Relaxed structures from a DFT study of the reaction Ga (adatom) + In (top layer) → Ga (top layer) + In (adatom) (an adatom's exchange into the top layer) on clean InP(110)

They can include metastable forms and reference structures, such as a clean host or a free molecule. Learned potentials proposed many of the starting structures, and made any amorphous part.

A slab (GaH12In30P30, net moment 1 μB), relaxed in r2SCAN+rVV10 with the first 24 atoms held:
73
Lattice="12.4857 0 0 0 11.7716 0 0 0 25" pbc="T T F"
H 0 1.01 6
H 4.162 1.01 6
H 8.324 1.01 6
H 0 6.896 6
H 4.162 6.896 6
H 8.324 6.896 6
H 2.081 3.589 6.261
H 6.243 3.589 6.261
H 10.405 3.589 6.261
H 2.081 9.475 6.261
H 6.243 9.475 6.261
H 10.405 9.475 6.261
In 0 0 7.429
In 4.162 0 7.429
In 8.324 0 7.429
P 2.081 4.414 7.429
P 6.243 4.414 7.429
P 10.405 4.414 7.429
In 0 5.886 7.429
In 4.162 5.886 7.429
In 8.324 5.886 7.429
P 2.081 10.3 7.429
P 6.243 10.3 7.429
P 10.405 10.3 7.429
P 0 1.386 9.538
P 4.154 1.401 9.524
P 8.332 1.401 9.524
In 2.072 2.871 9.484
In 6.243 2.863 9.476
In 10.413 2.871 9.484
P 0 7.266 9.542
P 4.157 7.269 9.538
P 8.329 7.269 9.538
In 2.077 8.749 9.481
In 6.243 8.733 9.453
In 10.409 8.749 9.481
P 6.243 10.256 11.51
P 2.075 4.282 11.617
P 6.243 4.288 11.589
P 10.411 4.282 11.617
In 0 5.775 11.594
In 4.153 5.756 11.579
In 8.333 5.756 11.579
P 2.067 10.194 11.598
P 10.418 10.194 11.598
In 0 11.707 11.614
In 4.128 11.696 11.572
In 8.357 11.696 11.572
In 6.243 8.728 13.526
P 4.172 7.252 13.637
P 8.314 7.252 13.637
P 0 1.429 13.711
P 4.165 1.387 13.676
P 8.321 1.387 13.676
P 0 7.264 13.674
In 2.091 8.72 13.724
In 10.395 8.72 13.724
In 2.105 2.915 13.825
In 6.243 2.894 13.762
In 10.38 2.915 13.825
In 4.075 11.248 15.295
In 8.411 11.248 15.295
In 0 11.267 15.315
In 0 5.405 15.389
In 4.233 5.569 15.579
In 8.253 5.57 15.579
P 6.243 10.012 15.808
P 6.243 4.083 15.973
P 2.119 4.227 16.023
P 10.367 4.227 16.023
P 2.054 9.973 15.981
P 10.432 9.973 15.981
Ga 6.243 7.58 16.685

A slab (GaH12In30P30, net moment 1 μB), relaxed in r2SCAN+rVV10 with the first 24 atoms held:
73
Lattice="12.4857 0 0 0 11.7716 0 0 0 25" pbc="T T F"
H 0 1.01 6
H 4.162 1.01 6
H 8.324 1.01 6
H 0 6.896 6
H 4.162 6.896 6
H 8.324 6.896 6
H 2.081 3.589 6.261
H 6.243 3.589 6.261
H 10.405 3.589 6.261
H 2.081 9.475 6.261
H 6.243 9.475 6.261
H 10.405 9.475 6.261
In 0 0 7.429
In 4.162 0 7.429
In 8.324 0 7.429
P 2.081 4.414 7.429
P 6.243 4.414 7.429
P 10.405 4.414 7.429
In 0 5.886 7.429
In 4.162 5.886 7.429
In 8.324 5.886 7.429
P 2.081 10.3 7.429
P 6.243 10.3 7.429
P 10.405 10.3 7.429
P 4.17 1.401 9.524
P 8.324 1.386 9.538
P 12.477 1.401 9.524
In 2.081 2.862 9.476
In 6.252 2.871 9.484
In 10.396 2.871 9.484
P 4.167 7.269 9.538
P 8.324 7.266 9.542
P 12.481 7.269 9.538
In 2.081 8.732 9.453
In 6.247 8.749 9.481
In 10.4 8.749 9.481
P 2.081 10.258 11.508
P 2.081 4.287 11.589
P 6.249 4.282 11.617
P 10.399 4.282 11.617
In 4.171 5.756 11.579
In 8.324 5.775 11.594
In 12.477 5.756 11.579
P 6.257 10.194 11.599
P 10.391 10.194 11.599
In 4.197 11.696 11.572
In 8.324 11.707 11.615
In 12.451 11.697 11.572
In 2.08 8.729 13.52
P 0.01 7.254 13.637
P 4.151 7.254 13.637
P 0.002 1.387 13.675
P 4.16 1.387 13.675
P 8.324 1.43 13.713
P 8.324 7.264 13.674
In 6.234 8.72 13.725
In 10.414 8.72 13.724
In 2.081 2.894 13.762
In 6.218 2.915 13.826
In 10.43 2.916 13.827
In 4.253 11.25 15.294
In 8.324 11.267 15.316
In 12.395 11.25 15.294
In 8.324 5.406 15.392
In 0.076 5.57 15.577
In 4.087 5.569 15.575
P 2.081 10.015 15.804
P 2.081 4.079 15.974
P 6.203 4.23 16.025
P 10.445 4.231 16.024
P 6.27 9.973 15.983
P 10.378 9.973 15.982
Ga 2.082 7.592 16.677

A slab (GaH12In30P30, net moment 1 μB), relaxed in r2SCAN+rVV10 with the first 24 atoms held:
73
Lattice="12.4857 0 0 0 11.7716 0 0 0 25" pbc="T T F"
H 0 1.01 6
H 4.162 1.01 6
H 8.324 1.01 6
H 0 6.896 6
H 4.162 6.896 6
H 8.324 6.896 6
H 2.081 3.589 6.261
H 6.243 3.589 6.261
H 10.405 3.589 6.261
H 2.081 9.475 6.261
H 6.243 9.475 6.261
H 10.405 9.475 6.261
In 0 0 7.429
In 4.162 0 7.429
In 8.324 0 7.429
P 2.081 4.414 7.429
P 6.243 4.414 7.429
P 10.405 4.414 7.429
In 0 5.886 7.429
In 4.162 5.886 7.429
In 8.324 5.886 7.429
P 2.081 10.3 7.429
P 6.243 10.3 7.429
P 10.405 10.3 7.429
P 0.003 1.409 9.516
P 4.171 1.388 9.536
P 8.315 1.391 9.533
In 2.096 2.867 9.481
In 6.242 2.874 9.487
In 10.394 2.863 9.477
P 0.002 7.27 9.527
P 4.169 7.271 9.543
P 8.317 7.272 9.541
In 2.083 8.74 9.468
In 10.406 8.74 9.469
In 6.241 8.758 9.486
In 0.003 11.693 11.55
P 2.096 4.293 11.598
P 6.243 4.272 11.628
P 10.389 4.29 11.593
In -0.001 5.745 11.554
In 4.171 5.778 11.594
In 8.316 5.774 11.587
P 2.085 10.214 11.563
P 6.245 10.204 11.604
P 10.404 10.216 11.564
In 4.165 11.695 11.6
In 8.324 11.697 11.595
P 0 1.468 13.606
P 0 7.224 13.596
In 2.045 8.709 13.641
In 10.439 8.71 13.64
P 4.12 1.376 13.717
P 8.365 1.374 13.716
P 4.153 7.269 13.678
P 8.334 7.267 13.673
In 6.244 8.719 13.719
In 6.244 2.821 13.794
In 2.068 2.958 13.816
In 10.415 2.955 13.81
In 0 11.373 15.228
In 4.185 11.204 15.324
In 8.308 11.203 15.326
In 4.153 5.377 15.363
In 8.346 5.38 15.359
In 0.007 5.756 15.72
P 1.989 9.998 15.9
P 10.499 9.996 15.903
P 6.249 4.15 15.982
P 2.047 4.215 16.019
P 10.448 4.218 16.014
P 6.246 9.939 15.997
Ga 0.008 8.371 17.029

A slab (GaH12In30P30, net moment 1 μB), relaxed in r2SCAN+rVV10 with the first 24 atoms held:
73
Lattice="12.4857 0 0 0 11.7716 0 0 0 25" pbc="T T F"
H 0 1.01 6
H 4.162 1.01 6
H 8.324 1.01 6
H 0 6.896 6
H 4.162 6.896 6
H 8.324 6.896 6
H 2.081 3.589 6.261
H 6.243 3.589 6.261
H 10.405 3.589 6.261
H 2.081 9.475 6.261
H 6.243 9.475 6.261
H 10.405 9.475 6.261
In 0 0 7.429
In 4.162 0 7.429
In 8.324 0 7.429
P 2.081 4.414 7.429
P 6.243 4.414 7.429
P 10.405 4.414 7.429
In 0 5.886 7.429
In 4.162 5.886 7.429
In 8.324 5.886 7.429
P 2.081 10.3 7.429
P 6.243 10.3 7.429
P 10.405 10.3 7.429
P 0.007 1.385 9.535
P 4.153 1.384 9.539
P 8.326 1.404 9.52
In 2.081 2.869 9.479
In 6.231 2.863 9.481
In 10.416 2.863 9.473
P 0.005 7.275 9.544
P 4.16 7.277 9.537
P 8.32 7.272 9.527
In 10.401 8.743 9.472
In 2.082 8.755 9.484
In 6.245 8.752 9.477
P 2.084 4.282 11.604
P 6.229 4.299 11.59
P 10.418 4.301 11.576
In 0.01 5.777 11.592
In 4.155 5.786 11.585
In 8.322 5.757 11.563
P 2.077 10.181 11.615
P 6.243 10.229 11.574
P 10.407 10.194 11.582
In 0.002 11.673 11.586
In 4.147 11.694 11.608
In 8.336 11.702 11.568
P 8.341 1.497 13.619
P 8.316 7.224 13.614
P 4.18 1.402 13.715
P 12.45 1.364 13.69
P 12.478 7.209 13.729
P 4.179 7.278 13.669
In 2.073 8.696 13.739
In 6.283 8.724 13.654
In 10.378 8.682 13.669
In 2.05 2.845 13.769
In 6.249 2.961 13.802
In 10.432 2.971 13.787
Ga 12.468 5.399 15.222
In 8.33 11.384 15.224
In 4.137 5.382 15.349
In 0.031 11.226 15.326
In 4.133 11.236 15.324
In 8.356 5.728 15.719
P 1.921 4.281 15.885
P 10.542 4.329 15.923
P 6.318 10.04 15.894
P 10.335 10.027 15.893
P 6.26 4.218 16.006
P 2.084 9.957 15.998
In 8.342 8.343 17.339
